Relaxed structures from a DFT study of atomic O adsorbed on Ru(0001) precovered with 5.9 CO per nm²

They can include metastable forms and reference structures, such as a clean host or a free molecule. Learned potentials proposed many of the starting structures, and made any amorphous part.

A slab (C6O7Ru64), relaxed in rev-vdW-DF2 with the first 32 atoms held:
77
Lattice="10.8425 0 0 -5.4212 9.3898 0 0 0 22.5" pbc="T T F"
Ru 0 1.565 6
Ru 2.711 1.565 6
Ru 5.421 1.565 6
Ru 8.132 1.565 6
Ru -1.355 3.912 6
Ru 1.355 3.912 6
Ru 4.066 3.912 6
Ru 6.777 3.912 6
Ru -2.711 6.26 6
Ru 0 6.26 6
Ru 2.711 6.26 6
Ru 5.421 6.26 6
Ru -4.066 8.607 6
Ru -1.355 8.607 6
Ru 1.355 8.607 6
Ru 4.066 8.607 6
Ru 1.355 0.783 8.138
Ru 4.066 0.783 8.138
Ru 6.777 0.783 8.138
Ru 9.487 0.783 8.138
Ru 0 3.13 8.138
Ru 2.711 3.13 8.138
Ru 5.421 3.13 8.138
Ru 8.132 3.13 8.138
Ru -1.355 5.477 8.138
Ru 1.355 5.477 8.138
Ru 4.066 5.477 8.138
Ru 6.777 5.477 8.138
Ru -2.711 7.825 8.138
Ru 0 7.825 8.138
Ru 2.711 7.825 8.138
Ru 5.421 7.825 8.138
Ru -0.013 1.568 10.276
Ru 2.737 1.558 10.258
Ru 5.419 1.581 10.257
Ru 8.153 1.554 10.266
Ru -1.338 3.913 10.258
Ru 1.367 3.894 10.254
Ru 4.061 3.893 10.258
Ru 6.765 3.91 10.255
Ru -2.706 6.245 10.258
Ru -0.003 6.266 10.26
Ru 2.715 6.273 10.264
Ru 5.442 6.269 10.277
Ru -4.076 8.598 10.269
Ru -1.335 8.617 10.255
Ru 1.363 8.586 10.275
Ru 4.073 8.606 10.256
Ru 4.071 0.806 12.317
Ru -0.017 3.119 12.319
Ru 2.734 3.117 12.315
Ru 5.402 3.12 12.314
Ru -1.351 5.478 12.303
Ru 6.778 5.5 12.319
Ru 0.026 7.811 12.32
Ru 1.387 0.824 12.419
Ru 6.735 0.784 12.417
Ru 9.499 0.852 12.388
Ru 8.157 3.143 12.439
Ru 4.088 5.431 12.418
Ru 1.339 5.486 12.439
Ru -2.707 7.803 12.435
Ru 2.65 7.8 12.384
Ru 5.478 7.783 12.388
O 4.072 8.607 13.526
C 6.59 0.671 14.307
C 1.324 1.041 14.305
C 8.215 3.455 14.309
C 1.06 5.445 14.314
C 4.287 5.374 14.305
C -2.515 7.62 14.313
O 6.515 0.606 15.459
O 1.285 1.161 15.454
O 8.256 3.632 15.452
O 4.398 5.347 15.456
O 0.9 5.428 15.46
O -2.413 7.512 15.46

A slab (C6O7Ru64), relaxed in rev-vdW-DF2 with the first 32 atoms held:
77
Lattice="10.8425 0 0 -5.4212 9.3898 0 0 0 22.5" pbc="T T F"
Ru 0 1.565 6
Ru 2.711 1.565 6
Ru 5.421 1.565 6
Ru 8.132 1.565 6
Ru -1.355 3.912 6
Ru 1.355 3.912 6
Ru 4.066 3.912 6
Ru 6.777 3.912 6
Ru -2.711 6.26 6
Ru 0 6.26 6
Ru 2.711 6.26 6
Ru 5.421 6.26 6
Ru -4.066 8.607 6
Ru -1.355 8.607 6
Ru 1.355 8.607 6
Ru 4.066 8.607 6
Ru 1.355 0.783 8.138
Ru 4.066 0.783 8.138
Ru 6.777 0.783 8.138
Ru 9.487 0.783 8.138
Ru 0 3.13 8.138
Ru 2.711 3.13 8.138
Ru 5.421 3.13 8.138
Ru 8.132 3.13 8.138
Ru -1.355 5.477 8.138
Ru 1.355 5.477 8.138
Ru 4.066 5.477 8.138
Ru 6.777 5.477 8.138
Ru -2.711 7.825 8.138
Ru 0 7.825 8.138
Ru 2.711 7.825 8.138
Ru 5.421 7.825 8.138
Ru 5.413 1.587 10.25
Ru 4.073 3.894 10.249
Ru 2.731 1.548 10.26
Ru 0 1.57 10.289
Ru 8.156 1.557 10.263
Ru -1.334 3.912 10.262
Ru 1.362 3.906 10.253
Ru 6.767 3.904 10.264
Ru -2.702 6.24 10.254
Ru -0.003 6.265 10.265
Ru 2.718 6.266 10.264
Ru 5.444 6.267 10.271
Ru -4.079 8.603 10.274
Ru -1.328 8.611 10.26
Ru 1.37 8.584 10.275
Ru 4.065 8.601 10.256
Ru 1.386 0.794 12.309
Ru 4.079 0.773 12.312
Ru -0.008 3.09 12.328
Ru 5.431 3.126 12.318
Ru -1.351 5.484 12.31
Ru 6.786 5.502 12.317
Ru 0.023 7.815 12.32
Ru 6.738 0.786 12.417
Ru 9.514 0.863 12.39
Ru 2.716 3.073 12.436
Ru 8.159 3.137 12.442
Ru 4.106 5.444 12.41
Ru 1.334 5.503 12.43
Ru -2.712 7.824 12.442
Ru 2.656 7.798 12.386
Ru 5.488 7.779 12.381
O 4.092 8.622 13.514
C 6.554 0.634 14.301
C 2.739 2.742 14.303
C 8.201 3.409 14.319
C 4.355 5.484 14.293
C 1.063 5.563 14.306
C -2.607 7.836 14.335
O 6.456 0.545 15.45
O 2.756 2.557 15.445
O 4.493 5.513 15.44
O 8.229 3.56 15.465
O 0.915 5.597 15.453
O -2.552 7.845 15.49

A slab (C6O7Ru64), relaxed in rev-vdW-DF2 with the first 32 atoms held:
77
Lattice="10.8425 0 0 -5.4212 9.3898 0 0 0 22.5" pbc="T T F"
Ru 0 1.565 6
Ru 2.711 1.565 6
Ru 5.421 1.565 6
Ru 8.132 1.565 6
Ru -1.355 3.912 6
Ru 1.355 3.912 6
Ru 4.066 3.912 6
Ru 6.777 3.912 6
Ru -2.711 6.26 6
Ru 0 6.26 6
Ru 2.711 6.26 6
Ru 5.421 6.26 6
Ru -4.066 8.607 6
Ru -1.355 8.607 6
Ru 1.355 8.607 6
Ru 4.066 8.607 6
Ru 1.355 0.783 8.138
Ru 4.066 0.783 8.138
Ru 6.777 0.783 8.138
Ru 9.487 0.783 8.138
Ru 0 3.13 8.138
Ru 2.711 3.13 8.138
Ru 5.421 3.13 8.138
Ru 8.132 3.13 8.138
Ru -1.355 5.477 8.138
Ru 1.355 5.477 8.138
Ru 4.066 5.477 8.138
Ru 6.777 5.477 8.138
Ru -2.711 7.825 8.138
Ru 0 7.825 8.138
Ru 2.711 7.825 8.138
Ru 5.421 7.825 8.138
Ru 1.364 3.913 10.246
Ru 4.081 3.901 10.245
Ru 4.065 8.595 10.242
Ru 0.005 1.568 10.289
Ru 2.729 1.552 10.256
Ru 5.414 1.585 10.256
Ru 8.148 1.563 10.268
Ru -1.344 3.916 10.277
Ru 6.774 3.904 10.285
Ru -2.704 6.242 10.256
Ru 0.004 6.27 10.263
Ru 2.708 6.265 10.266
Ru 5.439 6.271 10.261
Ru -4.08 8.603 10.272
Ru -1.332 8.613 10.261
Ru 1.365 8.582 10.268
Ru 1.387 0.797 12.306
Ru 4.074 0.779 12.31
Ru -0.026 3.102 12.326
Ru -1.345 5.479 12.31
Ru 0.022 7.826 12.322
Ru 6.744 0.779 12.411
Ru 9.499 0.882 12.383
Ru 2.715 3.082 12.435
Ru 5.409 3.122 12.37
Ru 8.189 3.103 12.396
Ru 1.319 5.506 12.44
Ru 4.079 5.464 12.391
Ru 6.777 5.52 12.385
Ru -2.713 7.829 12.437
Ru 2.648 7.805 12.378
Ru 5.488 7.782 12.38
O 4.092 8.637 13.503
C 6.927 3.979 13.787
C 6.656 0.663 14.308
C 2.708 2.787 14.307
C 0.94 5.581 14.298
C 4.126 5.618 14.289
C -2.619 7.82 14.331
O 6.773 3.904 14.967
O 0.729 5.626 15.434
O 4.142 5.726 15.437
O 6.615 0.59 15.46
O 2.704 2.621 15.452
O -2.57 7.813 15.486
